Relaxed structures: amorphous Si0.6La0.4O1.1N0.47 on 4H-SiC

The learned potential PET-MAD made the insulator by melting and quenching. DFT then relaxed each cell, the stacks only partly.

A periodic stack with two interfaces, and hydrogen caps where the channel is cut (C120H24La16N22O51Si144), relaxed in r2SCAN:
377
Lattice="9.2284 5.328 0 -9.2284 5.328 0 0 0 45.9999" pbc="T T T"
Si -1.527 2.676 0.024
Si -3.118 5.347 0.007
Si -4.617 2.678 0.059
Si 6.123 5.333 0.057
Si 1.512 7.994 0.084
C -1.541 4.472 0.541
C 3.049 1.766 0.551
C -7.704 4.447 0.606
C 4.596 4.438 0.608
C 7.68 4.449 0.586
C -3.083 7.113 0.6
C 3.074 7.114 0.637
C -3.076 1.79 0.666
C -0.014 1.796 0.678
C -4.619 4.447 0.679
C 1.542 4.434 0.655
C -0.033 7.135 0.667
Si -3.074 1.778 2.536
Si -0.004 1.778 2.531
Si 3.07 1.773 2.482
Si -7.693 4.441 2.511
Si -4.616 4.441 2.538
Si -1.532 4.449 2.493
Si 1.538 4.438 2.516
Si 4.606 4.437 2.502
Si -3.074 7.106 2.495
Si -0.011 7.106 2.526
Si 3.078 7.104 2.519
Si -1.538 9.765 2.494
C -1.538 0.888 3.142
C 1.538 0.888 3.142
C -6.152 3.552 3.142
C -3.076 3.552 3.142
C 0 3.552 3.142
C 3.076 3.552 3.142
C 6.152 3.552 3.142
C -4.614 6.216 3.142
C -1.538 6.216 3.142
C 1.538 6.216 3.142
C 4.614 6.216 3.142
C 0 8.88 3.142
Si -1.538 0.888 5.036
Si 1.538 0.888 5.036
Si -6.152 3.552 5.036
Si -3.076 3.552 5.036
Si 0 3.552 5.036
Si 3.076 3.552 5.036
Si 6.152 3.552 5.036
Si -4.614 6.216 5.036
Si -1.538 6.216 5.036
Si 1.538 6.216 5.036
Si 4.614 6.216 5.036
Si 0 8.88 5.036
C -3.076 1.776 5.666
C 0 1.776 5.666
C 3.076 1.776 5.666
C -7.69 4.44 5.666
C -4.614 4.44 5.666
C -1.538 4.44 5.666
C 1.538 4.44 5.666
C 4.614 4.44 5.666
C 7.69 4.44 5.666
C -3.076 7.104 5.666
C 0 7.104 5.666
C 3.076 7.104 5.666
Si -3.076 1.776 7.554
Si 0 1.776 7.554
Si 3.076 1.776 7.554
Si -7.69 4.44 7.554
Si -4.614 4.44 7.554
Si -1.538 4.44 7.554
Si 1.538 4.44 7.554
Si 4.614 4.44 7.554
Si 7.69 4.44 7.554
Si -3.076 7.104 7.554
Si 0 7.104 7.554
Si 3.076 7.104 7.554
C 0 0 8.178
C -4.614 2.664 8.178
C -1.538 2.664 8.178
C 1.538 2.664 8.178
C 4.614 2.664 8.178
C -6.152 5.328 8.178
C -3.076 5.328 8.178
C 0 5.328 8.178
C 3.076 5.328 8.178
C 6.152 5.328 8.178
C -1.538 7.992 8.178
C 1.538 7.992 8.178
Si 0 0 10.071
Si -4.614 2.664 10.071
Si -1.538 2.664 10.071
Si 1.538 2.664 10.071
Si 4.614 2.664 10.071
Si -6.152 5.328 10.071
Si -3.076 5.328 10.071
Si 0 5.328 10.071
Si 3.076 5.328 10.071
Si 6.152 5.328 10.071
Si -1.538 7.992 10.071
Si 1.538 7.992 10.071
C -3.076 1.776 10.702
C 0 1.776 10.702
C 3.076 1.776 10.702
C -7.69 4.44 10.702
C -4.614 4.44 10.702
C -1.538 4.44 10.702
C 1.538 4.44 10.702
C 4.614 4.44 10.702
C 7.69 4.44 10.702
C -3.076 7.104 10.702
C 0 7.104 10.702
C 3.076 7.104 10.702
H -3.076 1.776 11.772
H 0 1.776 11.772
H 3.076 1.776 11.772
H -7.69 4.44 11.772
H -4.614 4.44 11.772
H -1.538 4.44 11.772
H 1.538 4.44 11.772
H 4.614 4.44 11.772
H 7.69 4.44 11.772
H -3.076 7.104 11.772
H 0 7.104 11.772
H 3.076 7.104 11.772
H -3.076 1.776 15.632
H 0 1.776 15.632
H 3.076 1.776 15.632
H -7.69 4.44 15.632
H -4.614 4.44 15.632
H -1.538 4.44 15.632
H 1.538 4.44 15.632
H 4.614 4.44 15.632
H 7.69 4.44 15.632
H -3.076 7.104 15.632
H 0 7.104 15.632
H 3.076 7.104 15.632
C -3.076 1.776 16.702
C 0 1.776 16.702
C 3.076 1.776 16.702
C -7.69 4.44 16.702
C -4.614 4.44 16.702
C -1.538 4.44 16.702
C 1.538 4.44 16.702
C 4.614 4.44 16.702
C 7.69 4.44 16.702
C -3.076 7.104 16.702
C 0 7.104 16.702
C 3.076 7.104 16.702
Si 0 0 17.333
Si -4.614 2.664 17.333
Si -1.538 2.664 17.333
Si 1.538 2.664 17.333
Si 4.614 2.664 17.333
Si -6.152 5.328 17.333
Si -3.076 5.328 17.333
Si 0 5.328 17.333
Si 3.076 5.328 17.333
Si 6.152 5.328 17.333
Si -1.538 7.992 17.333
Si 1.538 7.992 17.333
C 0 0 19.227
C -4.614 2.664 19.227
C -1.538 2.664 19.227
C 1.538 2.664 19.227
C 4.614 2.664 19.227
C -6.152 5.328 19.227
C -3.076 5.328 19.227
C 0 5.328 19.227
C 3.076 5.328 19.227
C 6.152 5.328 19.227
C -1.538 7.992 19.227
C 1.538 7.992 19.227
Si -3.076 1.776 19.85
Si 0 1.776 19.85
Si 3.076 1.776 19.85
Si -7.69 4.44 19.85
Si -4.614 4.44 19.85
Si -1.538 4.44 19.85
Si 1.538 4.44 19.85
Si 4.614 4.44 19.85
Si 7.69 4.44 19.85
Si -3.076 7.104 19.85
Si 0 7.104 19.85
Si 3.076 7.104 19.85
C -3.076 1.776 21.738
C 0 1.776 21.738
C 3.076 1.776 21.738
C -7.69 4.44 21.738
C -4.614 4.44 21.738
C -1.538 4.44 21.738
C 1.538 4.44 21.738
C 4.614 4.44 21.738
C 7.69 4.44 21.738
C -3.076 7.104 21.738
C 0 7.104 21.738
C 3.076 7.104 21.738
Si -1.538 0.888 22.369
Si 1.538 0.888 22.369
Si -6.152 3.552 22.369
Si -3.076 3.552 22.369
Si 0 3.552 22.369
Si 3.076 3.552 22.369
Si 6.152 3.552 22.369
Si -4.614 6.216 22.369
Si -1.538 6.216 22.369
Si 1.538 6.216 22.369
Si 4.614 6.216 22.369
Si 0 8.88 22.369
C -1.538 0.888 24.262
C 1.538 0.888 24.262
C -6.152 3.552 24.262
C -3.076 3.552 24.262
C 0 3.552 24.262
C 3.076 3.552 24.262
C 6.152 3.552 24.262
C -4.614 6.216 24.262
C -1.538 6.216 24.262
C 1.538 6.216 24.262
C 4.614 6.216 24.262
C 0 8.88 24.262
Si -0.001 1.763 24.895
Si -7.682 4.443 24.9
Si -4.608 4.428 24.91
Si -1.536 4.44 24.853
Si 1.531 4.433 24.851
Si 4.619 4.434 24.917
Si 7.696 4.445 24.881
Si -6.143 7.101 24.936
Si -3.085 7.11 24.912
Si 0.005 7.101 24.865
Si 3.072 7.11 24.879
Si 6.151 7.101 24.878
C -1.528 4.444 26.711
C 1.522 4.418 26.707
C 0.015 7.096 26.74
C 6.153 7.089 26.739
C -0.01 1.746 26.784
C -7.649 4.435 26.787
C -4.576 4.397 26.836
C -3.08 7.12 26.844
C 3.058 7.105 26.769
C -1.514 9.768 26.752
C 4.625 4.449 26.855
C -6.127 7.089 26.866
Si -3.036 5.327 27.348
Si -0.006 5.327 27.325
Si 3.036 5.327 27.276
Si -1.505 8.003 27.324
Si 1.515 2.634 27.392
Si -1.558 2.66 27.354
Si 6.208 5.347 27.399
Si 4.62 7.903 27.447
Si 1.534 7.995 27.4
Si 0.04 10.63 27.446
Si -6.103 5.287 27.469
Si 4.622 2.689 27.641
O 2.73 5.303 28.931
N -1.666 2.823 29.043
O -2.766 5.31 29.032
O 6.343 5.453 29.034
O -1.281 8.074 28.969
N 1.445 2.802 29.097
O -5.942 5.205 29.114
N -0.019 5.177 29.119
O 4.53 7.645 29.064
O 1.346 8.045 29.051
N 0.079 10.461 29.174
N 4.671 2.745 29.382
Si 1.455 4.41 29.523
Si -1.463 4.366 29.658
Si 0.062 8.832 29.736
La 4.63 5.327 30.493
La -6.338 6.947 30.53
La -1.204 1.148 30.55
La -4.423 3.894 30.727
La -2.671 7.26 30.789
O 2.035 4.36 31.086
N -1.877 4.384 31.268
N -0.284 8.567 31.342
O 6.57 4.455 31.682
O -4.499 6.248 31.79
O 4.746 7.101 32.105
Si 1.781 5.073 32.529
O 2.233 6.639 32.514
Si -1.258 9.339 32.461
O -5.878 3.869 32.568
Si -1.279 4.159 32.829
O 0.206 5.023 32.834
O -0.8 2.56 33.047
O 8.669 5.426 32.96
Si 3.54 7.66 33.096
O 2.797 4.285 33.48
O -1.588 8.319 33.665
N -2.398 4.657 33.946
Si -0.569 1.29 34.113
La -4.612 5.727 34.156
La 0.526 7.234 34.411
O 4.567 2.73 34.631
O 0.948 1.408 34.682
N 3.404 7.669 34.757
Si 3.488 3.856 34.935
O -1.653 0.988 35.253
Si -1.889 5.014 35.539
O 4.351 5.135 35.52
N -0.222 5.261 35.552
O -2.828 6.384 35.829
O 0.06 8.811 35.879
N 2.169 3.439 35.976
O -6.139 6.048 36.048
Si 3.654 6.58 36.035
La -2.277 8.892 35.97
Si 1.787 1.738 36.099
O 2.067 6.086 36.303
Si 1.094 4.758 36.451
O -2.457 4.019 36.705
La 1.877 9.377 37.174
O 0.926 1.279 37.372
La -2.292 1.777 37.439
N 4.406 7.154 37.431
O 0.565 4.431 37.937
O -1.902 7.681 37.993
La -3.627 5.994 38.126
O 7.007 4.875 38.258
N 2.081 7.63 38.856
Si 3.633 6.959 38.98
Si -0.499 4.284 39.102
Si -2.242 8.805 39.133
O 0.591 9.781 39.076
O 5.342 3.091 39.25
O -0.854 2.696 39.336
O -1.972 4.948 39.281
O -5.495 5.166 39.44
O 2.806 2.811 39.617
N 3.789 5.46 39.737
La 1.228 1.316 39.893
Si 1.183 8.515 39.94
Si 4.01 3.816 39.968
O 4.413 8.011 40.143
O 0.256 4.819 40.46
N -0.253 7.7 40.601
Si -5.518 4.129 40.735
N -1.547 8.473 40.715
N 2.082 9.212 41.244
Si -0.185 6.136 41.331
La -2.089 3.498 41.448
O 4.421 3.725 41.575
O -0.012 1.866 42.047
N -4.434 4.609 42.003
O -1.543 5.761 42.086
La 3.893 5.928 42.134
O 6.106 6.904 42.237
O 1.063 6.242 42.411
La -3.38 7.363 42.611
La 0.083 9.127 42.779
Si 0.002 1.789 43.665
Si -4.617 4.385 43.66
Si -3.021 1.759 43.836
Si 1.271 6.072 44.049
N 0.077 0.219 44.285
N -1.53 2.501 44.252
N -4.373 2.761 44.302
O -3.36 5.286 44.345
N 2.805 5.441 44.274
O -4.587 7.985 44.342
O -1.545 8.004 44.275
O 1.186 2.708 44.363
O -5.98 4.997 44.356
O 6.003 5.564 44.407
O 1.375 7.758 44.424
Si 4.6 2.667 45.94
Si -1.558 8.003 45.922
Si -0.006 0.043 45.975
Si 1.493 2.683 45.994
Si -6.151 5.294 45.99
Si 3.062 5.323 45.954
Si 0.047 5.376 45.981

A periodic stack with two interfaces, and hydrogen caps where the channel is cut (C120H24La16N22O51Si144), relaxed in r2SCAN:
377
Lattice="9.2284 5.328 0 -9.2284 5.328 0 0 0 45.5807" pbc="T T T"
Si -1.516 2.668 0.048
Si -9.2 5.339 0.033
Si -3.101 5.348 0
Si 0.047 5.364 0.013
Si -1.529 7.963 0.008
Si 1.531 8.034 0.012
Si -6.137 5.306 0.071
C 3.082 7.106 0.539
C -0.013 1.771 0.649
C 1.532 4.436 0.649
C 4.617 4.441 0.62
C -1.528 4.469 0.564
C -6.166 7.091 0.633
C -3.102 7.125 0.573
C 6.164 7.089 0.635
C -1.526 9.752 0.572
C -4.592 4.431 0.674
C -7.684 4.45 0.69
C 0.013 7.12 0.675
Si 0.001 1.775 2.525
Si 3.073 1.775 2.509
Si -7.691 4.441 2.544
Si -4.609 4.437 2.535
Si -1.536 4.446 2.5
Si 1.537 4.438 2.514
Si 4.615 4.439 2.504
Si -3.086 7.109 2.499
Si 0.006 7.108 2.533
Si 3.077 7.101 2.489
Si 6.152 7.098 2.515
Si -1.536 9.764 2.496
C -1.538 0.888 3.142
C 1.538 0.888 3.142
C -6.152 3.552 3.142
C -3.076 3.552 3.142
C 0 3.552 3.142
C 3.076 3.552 3.142
C 6.152 3.552 3.142
C -4.614 6.216 3.142
C -1.538 6.216 3.142
C 1.538 6.216 3.142
C 4.614 6.216 3.142
C 0 8.88 3.142
Si -1.538 0.888 5.036
Si 1.538 0.888 5.036
Si -6.152 3.552 5.036
Si -3.076 3.552 5.036
Si 0 3.552 5.036
Si 3.076 3.552 5.036
Si 6.152 3.552 5.036
Si -4.614 6.216 5.036
Si -1.538 6.216 5.036
Si 1.538 6.216 5.036
Si 4.614 6.216 5.036
Si 0 8.88 5.036
C -3.076 1.776 5.666
C 0 1.776 5.666
C 3.076 1.776 5.666
C -7.69 4.44 5.666
C -4.614 4.44 5.666
C -1.538 4.44 5.666
C 1.538 4.44 5.666
C 4.614 4.44 5.666
C 7.69 4.44 5.666
C -3.076 7.104 5.666
C 0 7.104 5.666
C 3.076 7.104 5.666
Si -3.076 1.776 7.554
Si 0 1.776 7.554
Si 3.076 1.776 7.554
Si -7.69 4.44 7.554
Si -4.614 4.44 7.554
Si -1.538 4.44 7.554
Si 1.538 4.44 7.554
Si 4.614 4.44 7.554
Si 7.69 4.44 7.554
Si -3.076 7.104 7.554
Si 0 7.104 7.554
Si 3.076 7.104 7.554
C 0 0 8.178
C -4.614 2.664 8.178
C -1.538 2.664 8.178
C 1.538 2.664 8.178
C 4.614 2.664 8.178
C -6.152 5.328 8.178
C -3.076 5.328 8.178
C 0 5.328 8.178
C 3.076 5.328 8.178
C 6.152 5.328 8.178
C -1.538 7.992 8.178
C 1.538 7.992 8.178
Si 0 0 10.071
Si -4.614 2.664 10.071
Si -1.538 2.664 10.071
Si 1.538 2.664 10.071
Si 4.614 2.664 10.071
Si -6.152 5.328 10.071
Si -3.076 5.328 10.071
Si 0 5.328 10.071
Si 3.076 5.328 10.071
Si 6.152 5.328 10.071
Si -1.538 7.992 10.071
Si 1.538 7.992 10.071
C -3.076 1.776 10.702
C 0 1.776 10.702
C 3.076 1.776 10.702
C -7.69 4.44 10.702
C -4.614 4.44 10.702
C -1.538 4.44 10.702
C 1.538 4.44 10.702
C 4.614 4.44 10.702
C 7.69 4.44 10.702
C -3.076 7.104 10.702
C 0 7.104 10.702
C 3.076 7.104 10.702
H -3.076 1.776 11.772
H 0 1.776 11.772
H 3.076 1.776 11.772
H -7.69 4.44 11.772
H -4.614 4.44 11.772
H -1.538 4.44 11.772
H 1.538 4.44 11.772
H 4.614 4.44 11.772
H 7.69 4.44 11.772
H -3.076 7.104 11.772
H 0 7.104 11.772
H 3.076 7.104 11.772
H -3.076 1.776 15.632
H 0 1.776 15.632
H 3.076 1.776 15.632
H -7.69 4.44 15.632
H -4.614 4.44 15.632
H -1.538 4.44 15.632
H 1.538 4.44 15.632
H 4.614 4.44 15.632
H 7.69 4.44 15.632
H -3.076 7.104 15.632
H 0 7.104 15.632
H 3.076 7.104 15.632
C -3.076 1.776 16.702
C 0 1.776 16.702
C 3.076 1.776 16.702
C -7.69 4.44 16.702
C -4.614 4.44 16.702
C -1.538 4.44 16.702
C 1.538 4.44 16.702
C 4.614 4.44 16.702
C 7.69 4.44 16.702
C -3.076 7.104 16.702
C 0 7.104 16.702
C 3.076 7.104 16.702
Si 0 0 17.333
Si -4.614 2.664 17.333
Si -1.538 2.664 17.333
Si 1.538 2.664 17.333
Si 4.614 2.664 17.333
Si -6.152 5.328 17.333
Si -3.076 5.328 17.333
Si 0 5.328 17.333
Si 3.076 5.328 17.333
Si 6.152 5.328 17.333
Si -1.538 7.992 17.333
Si 1.538 7.992 17.333
C 0 0 19.227
C -4.614 2.664 19.227
C -1.538 2.664 19.227
C 1.538 2.664 19.227
C 4.614 2.664 19.227
C -6.152 5.328 19.227
C -3.076 5.328 19.227
C 0 5.328 19.227
C 3.076 5.328 19.227
C 6.152 5.328 19.227
C -1.538 7.992 19.227
C 1.538 7.992 19.227
Si -3.076 1.776 19.85
Si 0 1.776 19.85
Si 3.076 1.776 19.85
Si -7.69 4.44 19.85
Si -4.614 4.44 19.85
Si -1.538 4.44 19.85
Si 1.538 4.44 19.85
Si 4.614 4.44 19.85
Si 7.69 4.44 19.85
Si -3.076 7.104 19.85
Si 0 7.104 19.85
Si 3.076 7.104 19.85
C -3.076 1.776 21.738
C 0 1.776 21.738
C 3.076 1.776 21.738
C -7.69 4.44 21.738
C -4.614 4.44 21.738
C -1.538 4.44 21.738
C 1.538 4.44 21.738
C 4.614 4.44 21.738
C 7.69 4.44 21.738
C -3.076 7.104 21.738
C 0 7.104 21.738
C 3.076 7.104 21.738
Si -1.538 0.888 22.369
Si 1.538 0.888 22.369
Si -6.152 3.552 22.369
Si -3.076 3.552 22.369
Si 0 3.552 22.369
Si 3.076 3.552 22.369
Si 6.152 3.552 22.369
Si -4.614 6.216 22.369
Si -1.538 6.216 22.369
Si 1.538 6.216 22.369
Si 4.614 6.216 22.369
Si 0 8.88 22.369
C -1.538 0.888 24.262
C 1.538 0.888 24.262
C -6.152 3.552 24.262
C -3.076 3.552 24.262
C 0 3.552 24.262
C 3.076 3.552 24.262
C 6.152 3.552 24.262
C -4.614 6.216 24.262
C -1.538 6.216 24.262
C 1.538 6.216 24.262
C 4.614 6.216 24.262
C 0 8.88 24.262
Si -3.073 1.778 24.875
Si -0.011 1.772 24.882
Si 3.082 1.781 24.884
Si -4.617 4.441 24.875
Si -1.534 4.442 24.897
Si 1.538 4.435 24.897
Si 4.6 4.434 24.909
Si 7.691 4.441 24.882
Si -3.071 7.108 24.926
Si -0.007 7.102 24.894
Si 3.084 7.098 24.896
Si 1.541 9.758 24.877
C -3.07 1.786 26.725
C -0.018 1.757 26.767
C -4.62 4.445 26.758
C -1.533 4.446 26.791
C 1.524 4.421 26.795
C 4.582 4.419 26.793
C 7.683 4.446 26.762
C -6.146 7.103 26.769
C -0.013 7.104 26.786
C 3.089 7.092 26.784
C 1.545 9.741 26.766
C -3.062 7.113 26.881
Si 1.521 2.635 27.329
Si -6.151 5.323 27.33
Si 6.119 5.348 27.34
Si -1.546 2.655 27.445
Si -3.079 5.314 27.392
Si -0.003 5.325 27.412
Si 1.549 7.957 27.38
Si 4.632 7.98 27.362
Si -0.007 10.63 27.36
Si 4.602 2.664 27.509
Si 3.061 5.316 27.488
Si -1.513 8.039 27.452
O 6.043 5.383 28.924
O 1.433 2.354 28.991
O -4.426 2.782 28.993
O -3.169 5.09 29.046
O -6.291 5.445 29.02
O 1.496 7.752 29.02
N -1.63 2.806 29.148
N -9.035 5.23 29.116
O 0.169 5.413 29.092
O -4.663 7.956 29.143
O -1.364 8.286 29.11
N 2.882 5.381 29.198
Si -7.673 6.131 29.613
Si -3.088 3.48 29.67
Si 1.527 6.244 29.712
Si -0.691 9.431 30.065
La 4.805 4.657 30.521
La -0.056 3.223 30.916
O 7.434 4.929 30.915
La -4.548 6.064 30.979
O 1.693 1.117 31.157
N -3.24 3.745 31.309
O 0.176 8.816 31.331
N 1.27 6.34 31.4
O 3.78 7.463 31.912
O -3.576 8.004 31.901
O 5.898 6.394 32.201
Si 0.302 7.482 32.342
Si -3.925 2.636 32.4
Si 7.321 5.609 32.411
Si 2.524 6.731 32.606
O -0.748 1.385 32.673
O -5.606 5.421 32.888
O 0.84 3.505 33.031
N -1.126 7.064 33.112
La -7.792 5.175 33.238
O 2.945 5.224 33.194
Si -2.506 8.12 33.158
N 7.143 4.399 33.515
N 1.545 7.813 33.49
N -3.715 3.123 33.969
Si 1.963 4.102 34.035
O 3.039 3.058 34.627
N -3.112 7.47 34.632
La -1.061 2.947 34.724
Si -1.578 6.645 34.846
La 5.014 4.551 34.891
O -1.914 5.06 34.862
La -4.473 5.448 34.963
O 1.163 4.735 35.291
O 3.851 6.723 35.309
Si -4.069 2.352 35.444
O -7.112 4.882 35.471
O 6.448 6.669 35.759
La 1.744 7.629 36.101
N -0.683 7.098 36.226
N 0.294 1.56 36.337
N -4.248 3.611 36.545
Si -7.81 5.657 36.776
O 4.256 4.278 36.985
La 1.889 3.381 37.181
O -2.749 5.706 37.555
O -6.588 6.424 37.612
Si -1.25 6.421 37.667
O 0.819 9.762 37.709
Si -3.379 4.174 37.846
O 2.53 6.17 37.8
La 7.661 6.218 37.891
O -0.249 5.121 38.151
Si 3.922 5.348 38.163
N -2.127 3.158 38.438
O 5.215 6.223 38.575
O -1.174 7.339 39.022
O -4.434 4.404 39.081
Si -0.871 3.951 39.215
N 3.269 4.404 39.403
O 0.512 3.137 39.512
O -0.403 0.586 39.94
La -5.984 5.827 39.885
La 0.163 9.066 40.071
La 1.399 5.73 40.151
O 2.417 7.741 40.303
La 4.737 7.723 40.356
N -4.53 7.457 40.511
O -1.217 4.689 40.621
Si 4.028 3.646 40.68
La -2.528 6.652 41.293
O 4.893 4.827 41.456
O -1.88 9.26 41.582
N -2.551 1.474 41.738
La -0.026 1.947 41.737
O 2.702 3.551 41.738
O -4.487 4.597 41.696
O -7.725 5.001 41.75
O -0.074 7.086 41.744
Si 6.372 5.09 42.105
Si -2.928 1.852 43.349
Si -4.601 4.449 43.281
Si -7.644 4.534 43.293
Si 0.039 7.183 43.33
Si 2.863 3.504 43.364
N -4.298 2.812 43.824
N 6.197 5.516 43.83
N 1.308 8.213 43.847
N 1.495 2.697 43.862
O 4.297 2.799 43.904
N -6.108 4.981 43.942
O 3.013 5.061 43.934
O -3.361 5.365 43.928
O -1.407 7.743 43.944
O -1.571 2.589 43.965
O -8.923 5.365 43.973
O 0.149 5.664 43.964
Si 1.497 2.647 45.542
Si 4.555 2.678 45.546
Si 6.154 5.304 45.532
Si -4.578 2.668 45.572
Si 3.065 5.298 45.563
